Relaxed point defects in LiBO2 (Cc)

Each is one defect in a periodic cell, named by the atoms that it adds and removes. Nearby atoms may have rearranged, and its site needn't be the most stable one. Unless it was free, the lattice is the bulk crystal's, which may come from another functional.

O in place of one Li atom (B30Li29O61, charge +1), loosely relaxed in r2SCAN:
120
Lattice="-3.8647 2.9438 -8.323 8.5794 2.9438 -4.159 3.1431 -5.8877 -8.3213" pbc="T T T"
B 4.696 -0.701 -18.574
O 4.756 0.494 -17.704
O 7.399 -0.98 -17.414
Li 6.638 0.826 -17.225
B 8.608 -0.86 -16.607
Li 3.985 -2.203 -16.529
B 3.905 0.773 -16.518
O 4.426 1.966 -15.843
O 3.916 -0.456 -15.665
O -0.408 -1.926 -15.41
O 6.511 0.936 -15.302
Li 5.734 -0.784 -15.219
O 8.331 -0.642 -15.189
B 5.736 2.207 -15.209
B 0.934 -2.088 -15.087
O 1.695 -0.97 -14.882
Li 7.765 -2.329 -14.57
B 7.746 0.573 -14.647
B 3.128 -0.712 -14.449
Li 3.148 2.207 -14.423
O 3.65 -1.936 -13.817
O 5.553 2.497 -13.767
O 10.127 -2.489 -13.561
O 3.145 0.466 -13.577
O 5.808 -0.988 -13.282
B 4.972 -2.201 -13.17
O 7.699 0.509 -13.214
Li 4.996 0.757 -13.154
B 4.953 3.705 -13.157
O 0.804 -2.533 -12.832
O 7.901 -1.946 -12.707
O 0.965 1.045 -12.712
B 7.096 -0.727 -12.57
Li 7.02 2.223 -12.53
O 0.118 -1.362 -12.39
B 2.335 0.771 -12.354
Li 2.608 -2.184 -12.266
B 9.317 -2.202 -12.348
Li 2.379 3.71 -12.341
O 9.868 -0.967 -11.775
O 4.775 -2.474 -11.716
O -2.17 0.414 -11.701
O 2.897 1.973 -11.707
O 4.809 3.452 -11.693
O 2.866 -3.959 -11.638
O 9.38 -3.385 -11.464
O 2.468 -0.442 -11.464
O 5.052 1.039 -11.232
O -0.061 2.51 -11.165
B 4.203 -3.692 -11.063
Li 4.334 -0.707 -11.063
O 6.928 -0.434 -11.139
B 4.204 2.236 -11.08
Li 4.214 5.164 -11.021
O 0.191 -1.212 -10.881
Li -0.528 0.705 -10.662
O 7.146 -3.912 -10.634
O 7.143 1.988 -10.632
Li 6.376 -2.169 -10.533
B 6.327 0.77 -10.513
Li 6.329 3.727 -10.482
B 1.725 -0.736 -10.295
Li 8.677 -0.716 -10.254
Li 1.626 2.216 -10.283
Li 1.559 -3.713 -10.234
O 4.056 -3.407 -9.607
O 2.11 -1.952 -9.648
O 9.064 1.043 -9.566
O 4.013 2.499 -9.62
O 2.087 3.962 -9.631
O 1.504 0.416 -9.458
O 4.248 -0.992 -9.159
O -2.773 1.961 -9.164
Li 3.402 -5.15 -9.06
O 6.117 0.496 -9.071
O -0.859 3.394 -9.096
B 3.442 -2.205 -8.997
Li 3.447 0.753 -8.988
B 3.386 3.69 -8.996
Li 5.689 -3.627 -8.561
O 6.383 -1.904 -8.624
O -0.675 0.964 -8.621
O 6.366 3.947 -8.556
B 5.537 -0.717 -8.453
B -1.469 2.186 -8.531
Li 5.558 2.204 -8.431
Li 0.832 -2.164 -8.189
B 0.717 0.71 -8.187
Li 7.807 0.751 -8.173
O 3.216 -2.456 -7.561
O 1.274 1.928 -7.584
O 3.181 3.4 -7.555
O 0.792 -0.461 -7.304
O 7.818 2.471 -7.302
O 3.438 0.995 -7.08
B 2.571 -3.628 -6.951
O 5.326 -0.479 -7.002
O -1.661 2.536 -7.028
Li 2.657 -0.737 -6.877
B 2.593 2.186 -6.941
O 5.567 1.94 -6.535
B 4.741 0.729 -6.383
Li 4.674 -2.226 -6.247
B -0.037 -0.712 -6.072
Li 0.051 2.21 -6.124
B 6.961 2.202 -6.107
O 2.32 -3.39 -5.554
O 2.425 2.481 -5.481
O 7.493 1.002 -5.445
O 0.01 0.508 -5.219
O 2.688 -1.012 -4.974
O 4.548 0.495 -4.931
B 1.836 -2.211 -4.836
Li 1.888 0.731 -4.826
B 3.992 -0.723 -4.292
Li 3.948 2.19 -4.23
B -0.795 0.733 -3.989
O 1.903 1.008 -2.912
Li 1.121 -0.77 -2.771
B 3.195 0.741 -2.222

O in place of one Li atom (B30Li29O61, charge +3), loosely relaxed in r2SCAN:
120
Lattice="-3.8647 2.9438 -8.323 8.5794 2.9438 -4.159 3.1431 -5.8877 -8.3213" pbc="T T T"
B 4.696 -0.728 -18.594
O 4.743 0.451 -17.714
O 7.372 -0.999 -17.451
Li 6.59 0.747 -17.299
B 8.674 -0.73 -16.76
Li 3.868 -2.101 -16.598
B 3.922 0.717 -16.51
O 4.454 1.938 -15.884
O 3.968 -0.469 -15.614
O -0.408 -1.918 -15.374
O 6.616 1.03 -15.392
O 8.485 -0.457 -15.313
Li 5.837 -0.682 -15.222
B 5.756 2.2 -15.241
O 1.734 -1.007 -14.825
B 0.893 -2.202 -14.683
Li 7.965 -2.212 -14.665
B 7.896 0.743 -14.689
B 3.127 -0.747 -14.413
Li 3.388 2.123 -14.357
O 3.654 -1.96 -13.754
O 5.543 2.481 -13.787
O 10.141 -2.463 -13.566
O 3.173 0.436 -13.516
O 5.814 -1.012 -13.306
O 0.693 -2.478 -13.241
O 7.689 0.479 -13.242
B 4.962 3.694 -13.151
B 4.958 -2.172 -13.116
Li 5.045 0.724 -13.115
O 7.935 -1.942 -12.745
O 0.939 0.975 -12.726
Li 0.102 -0.759 -12.578
B 7.113 -0.729 -12.616
Li 7.081 2.209 -12.594
Li 2.367 -2.181 -12.33
B 9.331 -2.191 -12.336
B 2.355 0.718 -12.314
Li 2.501 3.712 -12.226
O 2.862 -3.92 -11.694
O 4.829 -2.497 -11.704
O 9.88 -0.972 -11.688
O -2.244 0.491 -11.703
O 2.868 1.94 -11.673
O 4.781 3.414 -11.702
O 9.394 -3.388 -11.47
O 2.413 -0.46 -11.412
O 6.922 -0.458 -11.165
O 5.013 0.988 -11.188
O -0.073 2.484 -11.159
B 4.187 -3.687 -11.083
Li 4.295 -0.783 -11.113
B 4.2 2.214 -11.075
Li 4.25 5.169 -11.054
O 7.164 -3.95 -10.688
O 0.161 -0.991 -10.654
O 7.118 1.965 -10.638
Li 6.397 -2.218 -10.532
Li -0.686 0.728 -10.543
B 6.322 0.719 -10.527
Li 6.283 3.703 -10.482
Li 8.604 -0.749 -10.25
Li 1.603 2.222 -10.273
Li 1.603 -3.656 -10.249
B 1.541 -0.737 -10.244
O 4.008 -3.386 -9.633
O 4.028 2.486 -9.61
O 2.087 3.933 -9.627
O 2.084 -1.909 -9.54
O 1.559 0.509 -9.382
Li 3.468 0.685 -9.425
O 4.29 -1.002 -9.122
O 6.179 0.449 -9.069
O -2.801 1.958 -9.147
O -0.916 3.429 -9.098
Li 3.425 -5.123 -8.983
B 3.424 -2.193 -9.016
B 3.405 3.691 -9.036
O 6.388 -1.973 -8.607
O -0.674 1.031 -8.64
O 6.352 3.94 -8.56
B 5.619 -0.758 -8.476
B -1.523 2.244 -8.463
Li 5.597 2.186 -8.458
Li 5.525 -3.67 -8.419
B 0.69 0.806 -8.252
Li 0.773 -2.204 -8.171
Li 7.867 0.745 -8.159
O 3.334 -2.538 -7.548
O 1.225 2.003 -7.528
O 3.21 3.375 -7.537
O 0.629 -0.412 -7.372
O 3.174 0.26 -7.349
O 7.805 2.49 -7.3
O 5.48 -0.517 -6.961
O -1.697 2.475 -7.012
B 2.593 -3.696 -6.883
O 2.54 -0.669 -6.906
B 2.327 2.55 -6.896
O 5.57 1.873 -6.525
Li 4.834 -2.233 -6.318
B 5.202 0.581 -6.184
B 7.019 2.239 -6.095
B -0.097 -0.72 -6.042
Li -0.08 2.213 -6.041
O 2.435 -3.368 -5.455
O 0.514 -1.918 -5.486
O 2.42 2.456 -5.514
O 7.491 1.006 -5.444
O -0.004 0.475 -5.219
O 4.623 0.429 -4.933
B 1.797 -2.211 -4.822
O 2.662 -0.966 -4.844
Li 1.813 0.765 -4.779
Li 4.008 2.21 -4.292
B 4.024 -0.768 -4.241
B -0.832 0.758 -3.998
O 1.882 1.003 -2.91
Li 1.074 -0.722 -2.721
B 3.167 0.755 -2.219

O in place of one Li atom (B30Li29O61, charge -1), loosely relaxed in r2SCAN:
120
Lattice="-3.8647 2.9438 -8.323 8.5794 2.9438 -4.159 3.1431 -5.8877 -8.3213" pbc="T T T"
B 4.702 -0.779 -18.543
O 4.756 0.45 -17.643
O 7.416 -1.016 -17.469
Li 6.623 0.721 -17.304
Li 2.058 -0.879 -16.753
B 8.687 -0.751 -16.78
B 3.912 0.88 -16.53
O 3.879 -1.458 -16.207
O 4.433 2.047 -15.875
O -0.425 -1.935 -15.371
O 3.946 -0.225 -15.417
O 6.573 0.993 -15.391
Li 5.726 -0.856 -15.334
O 8.484 -0.481 -15.325
Li 3.295 -2.914 -15.173
B 5.771 2.226 -15.229
O 1.707 -0.955 -14.77
B 0.869 -2.206 -14.696
Li 7.901 -2.218 -14.682
B 7.872 0.711 -14.704
Li 3.163 2.226 -14.403
B 3.04 -0.658 -14.238
O 5.551 2.45 -13.78
O 3.618 -1.851 -13.666
O 10.171 -2.48 -13.533
O 3.123 0.543 -13.447
O 5.816 -0.996 -13.317
O 0.697 -2.482 -13.245
O 7.694 0.464 -13.247
B 4.968 -2.19 -13.145
Li 5.023 0.723 -13.143
B 4.929 3.649 -13.132
O 7.931 -1.95 -12.766
O 0.902 0.99 -12.72
Li 0.132 -0.751 -12.59
B 7.104 -0.743 -12.629
Li 7.105 2.19 -12.583
Li 2.371 -2.269 -12.333
B 9.329 -2.199 -12.333
B 2.287 0.759 -12.252
Li 2.365 3.676 -12.204
O 2.868 -3.959 -11.67
O 4.813 -2.481 -11.695
O 9.862 -0.974 -11.693
O -2.169 0.471 -11.683
O 4.784 3.365 -11.685
O 2.817 1.923 -11.573
O 9.367 -3.359 -11.457
O 2.345 -0.498 -11.464
O 6.926 -0.486 -11.165
O 5.021 0.961 -11.236
O -0.084 2.469 -11.173
B 4.202 -3.698 -11.082
Li 4.203 -0.762 -11.057
Li 4.217 5.123 -11.06
B 4.184 2.168 -11.036
O 0.128 -1.032 -10.678
O 7.143 1.918 -10.67
O 7.161 -3.962 -10.63
Li 6.333 -2.23 -10.52
Li -0.612 0.73 -10.51
B 6.314 0.713 -10.541
Li 6.465 3.714 -10.499
Li 1.6 -3.725 -10.268
B 1.531 -0.787 -10.261
Li 8.627 -0.755 -10.265
Li 1.517 2.223 -10.076
O 2.218 3.902 -9.78
O 4.057 -3.421 -9.62
O 2.088 -1.999 -9.627
O 9.08 0.974 -9.595
O 4.073 2.432 -9.598
O 1.559 0.391 -9.388
O -1.015 3.325 -9.182
O 4.243 -1.013 -9.14
O 6.129 0.461 -9.084
O -2.828 1.889 -9.136
Li 3.498 -5.141 -8.963
B 3.425 -2.238 -8.994
Li 3.414 0.729 -8.96
B 3.43 3.651 -9.025
O 6.395 -1.926 -8.616
O -0.665 0.963 -8.575
O 6.375 3.931 -8.571
B 5.532 -0.732 -8.458
B -1.518 2.177 -8.497
Li 5.56 2.205 -8.416
Li 0.816 -2.205 -8.203
B 0.754 0.697 -8.161
Li 7.805 0.798 -8.201
O 1.356 1.875 -7.604
O 3.287 3.362 -7.573
O 3.217 -2.479 -7.538
O 0.791 -0.509 -7.299
O 7.811 2.459 -7.276
O 5.363 -0.484 -7
O 3.473 0.971 -7.037
B 2.618 2.194 -6.959
O -1.68 2.508 -7.035
B 2.607 -3.676 -6.909
Li 2.643 -0.745 -6.896
O 5.581 1.942 -6.498
B 4.761 0.726 -6.363
Li 4.727 -2.195 -6.343
B -0.037 -0.749 -6.084
B 6.974 2.197 -6.069
O 2.409 2.515 -5.502
O 2.44 -3.405 -5.449
O 7.462 0.974 -5.398
O -0.004 0.422 -5.214
O 2.662 -0.99 -4.988
O 4.579 0.455 -4.913
Li 1.807 0.79 -4.902
B 1.832 -2.198 -4.823
B 3.956 -0.732 -4.286
Li 3.951 2.194 -4.257
B -0.8 0.725 -4.021
O 1.901 1.007 -2.976
Li 1.098 -0.735 -2.73
B 3.16 0.705 -2.228

O in place of one Li atom (B30Li29O61, charge -3), loosely relaxed in r2SCAN:
120
Lattice="-3.8647 2.9438 -8.323 8.5794 2.9438 -4.159 3.1431 -5.8877 -8.3213" pbc="T T T"
B 4.698 -0.693 -18.556
O 4.748 0.477 -17.668
O 7.404 -1.015 -17.45
Li 6.862 0.892 -17.287
B 8.757 -0.861 -16.82
Li 3.942 -2.165 -16.473
B 3.919 0.739 -16.454
O 4.419 1.959 -15.814
O 3.963 -0.468 -15.571
O 8.607 -0.338 -15.445
O 6.619 1.072 -15.373
O -0.429 -1.967 -15.334
B 5.772 2.225 -15.248
Li 5.912 -0.652 -15.102
B 0.947 -2.33 -14.765
O 1.721 -1.055 -14.767
Li 8.01 -2.09 -14.673
B 3.12 -0.74 -14.353
Li 3.12 2.139 -14.381
Li 0.313 -0.147 -13.831
O 5.587 2.517 -13.788
O 3.608 -1.957 -13.702
O 10.144 -2.499 -13.572
O 1.007 -3.01 -13.505
O 3.196 0.451 -13.477
O 5.751 -1.055 -13.213
B 4.996 3.689 -13.156
B 4.919 -2.22 -13.106
Li 5.258 0.771 -13.08
Li 7.354 2.197 -12.972
O 7.546 0.405 -12.937
O 0.996 1.147 -12.753
O 7.907 -2.002 -12.712
B 7.055 -0.75 -12.477
B 9.306 -2.212 -12.365
Li 1.954 -1.964 -12.352
O -0.045 -1.201 -12.427
B 2.342 0.801 -12.307
Li 2.364 3.73 -12.322
O 9.861 -0.962 -11.856
O -2.237 0.486 -11.762
O 4.751 -2.519 -11.666
O 2.89 2.022 -11.672
O 4.839 3.44 -11.677
O 2.822 -3.992 -11.631
O 9.416 -3.376 -11.432
O 2.358 -0.359 -11.382
B -0.404 -1.818 -11.276
Li -0.335 0.458 -11.317
O 4.995 1.004 -11.156
O -0.056 2.531 -11.208
B 4.155 -3.718 -11.075
Li 4.223 -0.752 -11.096
O 6.8 -0.589 -10.985
B 4.206 2.239 -11.05
Li 4.226 5.144 -11.011
O 7.169 -3.894 -10.695
O 7.102 1.938 -10.675
B 6.303 0.711 -10.484
Li 6.414 3.72 -10.505
Li 6.225 -2.254 -10.402
Li 8.665 -0.723 -10.291
Li 1.582 -3.634 -10.229
O 0.182 -0.97 -10.196
Li 1.597 2.203 -10.225
B 1.594 -0.668 -10.135
O 4.049 -3.456 -9.606
O 2.186 -1.935 -9.617
O 8.986 1.079 -9.567
O 3.998 2.507 -9.59
O 2.066 3.961 -9.587
O 1.731 0.512 -9.263
O -2.761 1.951 -9.217
O -0.853 3.461 -9.168
O 4.303 -1.027 -9.133
Li 3.423 -5.172 -8.959
B 3.46 -2.224 -8.986
O 6.115 0.493 -9.013
Li 3.55 0.736 -8.991
B 3.393 3.712 -8.958
O -0.557 1.048 -8.721
B -1.412 2.206 -8.607
O 6.382 -1.956 -8.518
Li 0.672 -2.125 -8.4
B 5.553 -0.741 -8.384
Li 5.456 2.139 -8.383
O 6.295 3.733 -8.406
Li 5.497 -3.639 -8.304
B 0.77 0.789 -8.166
Li 7.809 0.734 -8.144
O 3.268 -2.508 -7.56
O 1.266 2.001 -7.482
O 3.224 3.449 -7.496
O 0.774 -0.424 -7.284
O 7.876 2.42 -7.259
O -1.587 2.473 -7.22
O 3.457 1.04 -7.078
B 2.547 -3.647 -7.006
O 5.338 -0.434 -6.97
Li 2.718 -0.765 -6.942
B 2.599 2.235 -6.884
O 5.591 1.954 -6.51
B 4.753 0.759 -6.379
B -0.108 -0.712 -6.115
B 6.989 2.177 -6.091
Li -0.101 2.257 -6.018
O 2.177 -3.318 -5.649
O 7.495 0.98 -5.405
O 2.399 2.461 -5.436
O -0.089 0.504 -5.232
O 2.67 -0.983 -5.017
B 1.752 -2.16 -4.89
O 4.535 0.562 -4.93
Li 1.798 0.73 -4.871
B 3.994 -0.652 -4.333
Li 3.898 2.242 -4.266
B -0.845 0.678 -3.953
O 1.897 0.998 -2.958
Li 1.172 -0.766 -2.75
B 3.2 0.77 -2.262

O in place of one Li atom (B30Li29O61, charge +2, atomic moments summing to 0.9 μB), loosely relaxed in r2SCAN:
120
Lattice="-3.8647 2.9438 -8.323 8.5794 2.9438 -4.159 3.1431 -5.8877 -8.3213" pbc="T T T"
B 4.69 -0.714 -18.575
O 4.737 0.488 -17.714
O 7.395 -0.975 -17.414
Li 6.578 0.781 -17.242
B 8.593 -0.861 -16.603
Li 3.99 -2.212 -16.526
B 3.901 0.769 -16.52
O 4.425 1.968 -15.854
O 3.919 -0.458 -15.67
O -0.406 -1.919 -15.394
O 6.513 0.936 -15.326
Li 5.728 -0.792 -15.219
O 8.329 -0.637 -15.194
B 5.728 2.201 -15.213
B 0.943 -2.084 -15.092
O 1.705 -0.969 -14.891
B 7.732 0.569 -14.656
Li 7.747 -2.324 -14.56
B 3.138 -0.719 -14.455
Li 3.165 2.211 -14.42
O 3.656 -1.939 -13.82
O 5.55 2.49 -13.775
O 3.157 0.461 -13.578
O 10.137 -2.48 -13.55
O 5.81 -0.992 -13.286
B 4.977 -2.206 -13.168
O 7.694 0.517 -13.226
Li 5.004 0.752 -13.153
B 4.954 3.7 -13.157
O 0.786 -2.483 -12.834
O 0.982 1.047 -12.76
O 7.908 -1.938 -12.698
B 7.092 -0.724 -12.575
Li 7.006 2.218 -12.524
O 0.16 -1.298 -12.399
B 2.366 0.758 -12.356
Li 2.627 -2.182 -12.261
B 9.317 -2.211 -12.346
Li 2.393 3.711 -12.335
O 9.872 -0.964 -11.755
O 4.775 -2.478 -11.714
O -2.173 0.421 -11.689
O 2.89 1.967 -11.713
O 4.802 3.451 -11.695
O 2.867 -3.954 -11.638
O 9.38 -3.383 -11.46
O 2.472 -0.438 -11.458
O 5.05 1.041 -11.239
O -0.067 2.484 -11.17
B 4.207 -3.698 -11.061
Li 4.352 -0.711 -11.057
O 6.927 -0.427 -11.145
B 4.204 2.235 -11.083
Li 4.217 5.159 -11.024
O 0.175 -1.193 -10.907
O 7.146 -3.928 -10.644
Li -0.576 0.714 -10.585
O 7.147 1.984 -10.631
Li 6.382 -2.176 -10.542
B 6.32 0.772 -10.515
Li 6.325 3.726 -10.488
B 1.752 -0.723 -10.275
Li 1.626 2.214 -10.278
Li 1.56 -3.709 -10.242
Li 8.632 -0.725 -10.246
O 4.055 -3.407 -9.604
O 2.109 -1.951 -9.643
O 4.011 2.5 -9.627
O 2.088 3.956 -9.631
O 1.507 0.419 -9.453
O 9.067 1.038 -9.55
O 4.246 -0.989 -9.152
O -2.771 1.954 -9.163
Li 3.414 -5.154 -9.068
O 6.114 0.499 -9.075
O -0.851 3.377 -9.099
B 3.45 -2.204 -8.996
Li 3.464 0.761 -8.982
B 3.383 3.684 -8.995
Li 5.711 -3.637 -8.587
O 6.381 -1.905 -8.627
O -0.674 0.955 -8.598
O 6.368 3.974 -8.566
B 5.542 -0.714 -8.459
B -1.469 2.18 -8.524
Li 5.556 2.214 -8.427
Li 0.821 -2.158 -8.201
B 0.722 0.708 -8.177
Li 7.78 0.751 -8.155
O 1.276 1.92 -7.572
O 3.18 3.397 -7.556
O 3.222 -2.456 -7.548
O 0.798 -0.469 -7.296
O 7.798 2.482 -7.302
O 3.442 0.991 -7.075
B 2.59 -3.635 -6.975
O 5.344 -0.467 -7.008
O -1.665 2.539 -7.027
Li 2.662 -0.733 -6.88
B 2.596 2.183 -6.937
O 5.56 1.95 -6.516
B 4.746 0.73 -6.392
Li 4.745 -2.198 -6.315
B -0.04 -0.706 -6.08
Li 0.049 2.208 -6.12
B 6.956 2.209 -6.099
O 2.271 -3.4 -5.55
O 2.436 2.479 -5.477
O 7.498 1.008 -5.45
O 0.012 0.497 -5.213
O 2.687 -1.023 -4.973
O 4.56 0.47 -4.931
B 1.822 -2.187 -4.796
Li 1.885 0.737 -4.824
B 3.972 -0.724 -4.288
Li 3.959 2.192 -4.232
B -0.799 0.743 -3.987
O 1.9 0.994 -2.909
Li 1.096 -0.761 -2.758
B 3.194 0.729 -2.223

O in place of one Li atom (B30Li29O61, charge -2, atomic moments summing to 0.9 μB), loosely relaxed in r2SCAN:
120
Lattice="-3.8647 2.9438 -8.323 8.5794 2.9438 -4.159 3.1431 -5.8877 -8.3213" pbc="T T T"
B 4.694 -0.705 -18.556
O 4.756 0.48 -17.68
O 7.409 -1.016 -17.475
Li 6.743 0.843 -17.346
B 8.735 -0.864 -16.825
Li 3.95 -2.157 -16.478
B 3.921 0.75 -16.469
O 4.439 1.966 -15.831
O 3.972 -0.452 -15.584
O 8.581 -0.37 -15.445
O 6.642 1.082 -15.439
O -0.421 -1.958 -15.334
B 5.785 2.236 -15.259
Li 5.909 -0.645 -15.124
B 0.941 -2.292 -14.773
O 1.721 -1.048 -14.817
Li 7.951 -2.102 -14.625
B 3.114 -0.731 -14.384
Li 3.114 2.138 -14.404
Li 0.343 -0.076 -13.898
O 5.612 2.499 -13.793
O 3.623 -1.954 -13.744
O 10.145 -2.501 -13.557
O 3.171 0.448 -13.498
O 0.953 -2.84 -13.415
O 5.77 -1.037 -13.236
B 4.995 3.675 -13.167
B 4.938 -2.207 -13.128
Li 5.149 0.757 -13.096
O 7.639 0.376 -12.974
Li 7.335 2.139 -12.86
O 7.901 -2.022 -12.689
O 0.964 1.101 -12.698
O 0.002 -1.333 -12.531
B 7.086 -0.746 -12.494
B 9.301 -2.229 -12.348
Li 2.288 -2.134 -12.294
B 2.323 0.772 -12.309
Li 2.381 3.711 -12.343
O 9.853 -0.988 -11.806
O 2.815 -3.975 -11.655
O 4.74 -2.501 -11.681
O -2.208 0.503 -11.734
O 2.888 1.997 -11.684
O 4.824 3.426 -11.697
O 9.409 -3.402 -11.433
O 2.377 -0.403 -11.408
B -0.426 -1.872 -11.276
O 5.006 1.005 -11.178
O -0.068 2.54 -11.17
B 4.152 -3.703 -11.073
Li 4.25 -0.737 -11.069
B 4.2 2.224 -11.064
O 6.807 -0.568 -11.009
Li 4.232 5.136 -11.045
O 7.154 -3.894 -10.664
Li -0.577 0.758 -10.675
O 7.132 1.93 -10.699
B 6.308 0.715 -10.494
Li 6.384 3.652 -10.543
Li 6.243 -2.236 -10.426
O 0.15 -0.927 -10.335
Li 8.641 -0.717 -10.279
Li 1.555 -3.648 -10.211
B 1.578 -0.675 -10.192
Li 1.632 2.22 -10.248
O 4.024 -3.439 -9.613
O 2.138 -1.932 -9.622
O 9.011 1.075 -9.566
O 3.994 2.497 -9.603
O 2.071 3.961 -9.581
O 1.696 0.513 -9.317
O -2.761 1.949 -9.201
O 4.279 -1.023 -9.132
O -0.88 3.457 -9.121
Li 3.423 -5.159 -8.963
B 3.428 -2.214 -8.99
O 6.112 0.504 -9.025
Li 3.524 0.735 -8.988
B 3.397 3.701 -8.97
O -0.58 1.038 -8.709
B -1.438 2.207 -8.558
O 6.386 -1.938 -8.538
O 6.318 3.772 -8.517
B 5.545 -0.731 -8.396
Li 5.46 2.156 -8.384
Li 5.503 -3.615 -8.342
Li 0.738 -2.161 -8.309
Li 7.802 0.742 -8.151
B 0.783 0.777 -8.183
O 3.237 -2.503 -7.562
O 1.276 1.993 -7.509
O 3.236 3.447 -7.506
O 0.792 -0.425 -7.299
O 7.851 2.445 -7.28
O 3.46 1.039 -7.073
O -1.623 2.442 -7.145
B 2.543 -3.649 -6.985
O 5.339 -0.435 -6.979
Li 2.737 -0.759 -6.921
B 2.609 2.233 -6.897
O 5.586 1.963 -6.504
B 4.755 0.752 -6.373
B -0.078 -0.715 -6.116
Li -0.016 2.231 -6.08
B 6.984 2.187 -6.096
O 2.22 -3.316 -5.609
O 7.508 0.975 -5.437
O 2.413 2.474 -5.448
O -0.047 0.505 -5.239
O 2.676 -0.973 -5
B 1.78 -2.149 -4.867
O 4.548 0.533 -4.92
Li 1.834 0.739 -4.857
B 3.99 -0.682 -4.303
Li 3.911 2.213 -4.251
B -0.835 0.69 -3.99
O 1.885 1.01 -2.936
Li 1.115 -0.735 -2.755
B 3.185 0.779 -2.229

O in place of one B atom (B29Li30O61, charge +1), loosely relaxed in r2SCAN:
120
Lattice="-3.8647 2.9438 -8.323 8.5794 2.9438 -4.159 3.1431 -5.8877 -8.3213" pbc="T T T"
B 4.734 -0.765 -18.653
O 7.396 -1.012 -17.463
Li 6.667 0.749 -17.307
B 8.684 -0.751 -16.778
Li 3.983 -2.222 -16.559
O 3.839 0.866 -16.448
O 4.206 1.956 -15.844
O -0.404 -1.937 -15.383
O 4.024 -0.738 -15.42
O 6.605 1.036 -15.38
O 8.489 -0.479 -15.319
Li 5.865 -0.758 -15.205
B 6.058 2.291 -15.084
O 1.702 -1.002 -14.778
B 0.881 -2.217 -14.681
Li 7.929 -2.224 -14.674
B 7.934 0.712 -14.685
B 3.091 -0.799 -14.319
Li 3.019 2.199 -14.297
O 5.625 2.482 -13.772
O 10.164 -2.484 -13.59
O 3.604 -1.992 -13.627
O 3.156 0.446 -13.527
O 5.812 -1.01 -13.285
O 7.711 0.465 -13.251
O 0.684 -2.487 -13.231
Li 5.012 0.716 -13.16
B 4.98 -2.218 -13.102
B 4.973 3.715 -13.141
O 7.941 -1.952 -12.752
O 0.93 1.005 -12.756
Li 0.174 -0.736 -12.626
B 7.111 -0.74 -12.616
Li 7.166 2.191 -12.533
B 9.349 -2.215 -12.379
Li 2.404 3.67 -12.365
Li 2.33 -2.226 -12.257
B 2.326 0.737 -12.328
O 2.878 -3.945 -11.682
O 4.836 -2.486 -11.653
O 9.893 -1.007 -11.73
O -2.219 0.474 -11.679
O 2.869 1.955 -11.705
O 4.803 3.415 -11.708
O 9.416 -3.461 -11.568
O 2.356 -0.458 -11.459
O 5.037 1.005 -11.255
O 6.941 -0.447 -11.168
O -0.07 2.492 -11.168
Li 4.224 -0.738 -11.072
B 4.197 2.203 -11.085
Li 4.246 5.149 -11.054
B 4.198 -3.68 -11.048
O 7.184 -3.941 -10.671
O 0.132 -0.999 -10.691
Li 6.439 -2.206 -10.563
O 7.146 1.952 -10.635
B 6.312 0.736 -10.547
Li -0.511 0.794 -10.477
Li 6.349 3.692 -10.503
Li 1.616 -3.709 -10.26
B 1.527 -0.73 -10.259
Li 8.641 -0.711 -10.338
Li 1.63 2.215 -10.277
O 8.811 -2.433 -9.671
O 3.964 -3.403 -9.604
O 2.024 -1.956 -9.623
O 9.091 0.989 -9.599
O 4.017 2.47 -9.634
O 2.103 3.94 -9.636
O 1.544 0.477 -9.398
O 4.117 -0.944 -9.153
O 6.091 0.464 -9.095
O -2.771 1.955 -9.14
O -0.859 3.405 -9.082
Li 3.424 -5.143 -8.977
B 3.341 -2.202 -8.996
Li 3.373 0.794 -8.966
B 3.415 3.677 -9
O 6.027 -1.968 -8.726
O -0.661 0.994 -8.574
O 6.375 3.936 -8.581
B 5.409 -0.677 -8.477
Li 5.519 -3.739 -8.4
B -1.47 2.218 -8.447
Li 5.541 2.215 -8.445
Li 0.824 -2.202 -8.177
B 0.741 0.745 -8.165
Li 7.766 0.822 -8.234
O 3.194 -2.464 -7.542
O 1.281 1.954 -7.525
O 3.234 3.4 -7.547
O 0.785 -0.468 -7.309
O 7.817 2.473 -7.32
O 3.439 1.008 -7.051
O 5.301 -0.471 -7.021
O -1.658 2.483 -6.998
B 2.617 -3.682 -6.921
Li 2.648 -0.726 -6.895
B 2.607 2.214 -6.905
O 5.583 1.933 -6.529
Li 4.741 -2.218 -6.369
B 4.733 0.741 -6.381
B -0.028 -0.729 -6.09
Li 0.035 2.202 -6.084
B 6.983 2.198 -6.123
O 2.449 -3.393 -5.455
O 7.53 0.976 -5.475
O 2.431 2.485 -5.45
O 0.025 0.467 -5.226
O 2.667 -0.993 -4.969
B 1.843 -2.195 -4.858
O 4.576 0.466 -4.93
Li 1.872 0.755 -4.8
B 3.973 -0.725 -4.296
Li 3.995 2.198 -4.277
B -0.803 0.742 -4.018
O 1.895 1.004 -2.878
Li 1.089 -0.713 -2.728
B 3.195 0.745 -2.209
